Relaxed point defects in NbN (P63/mmc)

Each is one defect in a periodic cell, named by the atoms that it adds and removes. Nearby atoms may have rearranged, and its site needn't be the most stable one. Unless it was free, the lattice is the bulk crystal's, which may come from another functional.

O in place of one N atom (N31Nb32O), relaxed in r2SCAN:
64
Lattice="7.4244 2.5719 -5.5804 -1.4849 7.7156 -5.5804 -1.4849 7.7156 5.5804" pbc="T T T"
Nb 4.435 9.419 -9.739
N 4.452 7.715 -8.37
N 2.969 10.286 -8.369
N 4.455 12.861 -8.369
Nb 4.453 6.003 -6.974
Nb 2.969 8.572 -6.971
Nb 5.94 8.573 -6.973
Nb 4.455 11.144 -6.972
N 2.97 5.144 -5.58
N 5.947 5.129 -5.581
N 1.468 7.715 -5.58
N 4.453 7.713 -5.58
N 2.968 10.287 -5.579
N 4.454 12.862 -5.579
Nb 4.458 4.285 -4.187
Nb 0.021 6.846 -4.157
Nb 2.972 6.858 -4.187
Nb 5.939 6.857 -4.189
Nb 1.481 9.428 -4.187
Nb 4.455 9.431 -4.187
Nb -1.485 9.453 -4.158
Nb 0.001 12.003 -4.188
Nb 2.968 12.003 -4.186
Nb 1.485 14.573 -4.188
Nb 4.455 14.578 -4.187
N 1.487 2.573 -2.791
N 0.002 5.141 -2.788
N 2.972 5.143 -2.791
N -1.485 7.716 -2.794
N 1.488 7.715 -2.788
N 4.455 7.713 -2.791
N 0 10.29 -2.789
N 2.966 10.288 -2.792
N 1.483 12.861 -2.789
N 4.452 12.862 -2.792
Nb 0 3.425 -1.393
Nb 2.97 3.43 -1.393
Nb 1.487 6 -1.394
Nb 4.454 6.001 -1.393
Nb 5.94 8.55 -1.422
Nb 0 8.573 -1.393
Nb 2.973 8.575 -1.393
Nb -1.484 11.146 -1.391
Nb 1.483 11.146 -1.393
Nb 4.434 11.157 -1.423
Nb -0.003 13.719 -1.394
O 0 0 0
N 1.477 2.558 0
N 0 5.142 -0.001
N 2.97 5.144 0
N -1.485 7.716 0
N 1.487 7.717 -0.001
N 4.463 7.73 0
N 0.002 10.29 0
N 2.986 10.288 -0.001
N -1.492 12.874 0.001
Nb -0.001 6.859 1.391
Nb -1.485 9.43 1.393
Nb 1.485 9.431 1.391
Nb 0.002 12.001 1.393
N -0.001 5.142 2.788
N -1.485 7.716 2.794
N 1.486 7.717 2.788
Nb 0.02 8.585 4.158

One interstitial He atom (HeN36Nb36), relaxed in r2SCAN with the lattice free:
73
Lattice="4.468 7.7392 0 4.4683 -7.7394 0 0 0 -11.171" pbc="T T T"
N 5.944 -5.175 -11.167
N 4.462 -2.583 -11.17
N 7.426 -2.583 -11.17
N 2.959 -0.004 -11.167
N 5.944 -0.017 -11.17
N 8.929 -0.004 -11.167
Nb 4.315 -5.947 -9.775
Nb 2.963 -3.449 -9.775
Nb 5.944 -3.439 -9.775
Nb 1.476 -1.029 -9.775
Nb 4.462 -0.872 -9.775
Nb 7.426 -0.872 -9.775
He 1.475 0.852 -9.775
Nb 5.944 1.714 -9.775
Nb 3.105 1.793 -9.775
Nb 4.456 4.291 -9.775
N 5.944 -5.175 -8.382
N 4.462 -2.583 -8.38
N 7.426 -2.583 -8.38
N 2.959 -0.004 -8.382
N 5.944 -0.017 -8.38
N 8.929 -0.004 -8.382
N 4.473 2.582 -8.375
N 7.415 2.582 -8.376
N 5.944 5.131 -8.376
Nb 4.457 -4.305 -6.978
Nb 2.969 -1.727 -6.978
Nb 5.944 -1.728 -6.98
Nb 4.456 0.848 -6.978
Nb 7.432 0.848 -6.978
Nb 1.476 0.852 -6.981
Nb 2.962 3.435 -6.978
Nb 5.944 3.432 -6.97
Nb 4.451 6.013 -6.978
N 5.944 -5.168 -5.588
N 4.457 -2.586 -5.585
N 7.431 -2.586 -5.585
N 2.965 -0.007 -5.588
N 5.944 -0.011 -5.585
N 8.924 -0.007 -5.588
N 4.453 2.571 -5.583
N 7.435 2.571 -5.583
N 5.944 5.153 -5.583
Nb 4.456 -6.028 -4.189
Nb 2.965 -3.448 -4.189
Nb 5.944 -3.448 -4.189
Nb 1.476 -0.866 -4.189
Nb 4.454 -0.867 -4.189
Nb 7.434 -0.867 -4.189
Nb 2.964 1.711 -4.189
Nb 5.944 1.712 -4.189
Nb 4.455 4.292 -4.189
N 5.944 -5.168 -2.79
N 4.457 -2.586 -2.793
N 7.431 -2.586 -2.793
N 2.965 -0.007 -2.79
N 5.944 -0.011 -2.793
N 8.924 -0.007 -2.79
N 4.453 2.571 -2.795
N 7.435 2.571 -2.795
N 5.944 5.153 -2.795
Nb 4.457 -4.305 -1.4
Nb 2.969 -1.727 -1.4
Nb 5.944 -1.728 -1.399
Nb 4.456 0.848 -1.4
Nb 7.432 0.848 -1.4
Nb 1.476 0.852 -1.397
Nb 2.962 3.435 -1.4
Nb 5.944 3.432 -1.408
Nb 4.451 6.013 -1.4
N 4.473 2.582 -0.003
N 7.415 2.582 -0.003
N 5.944 5.131 -0.003
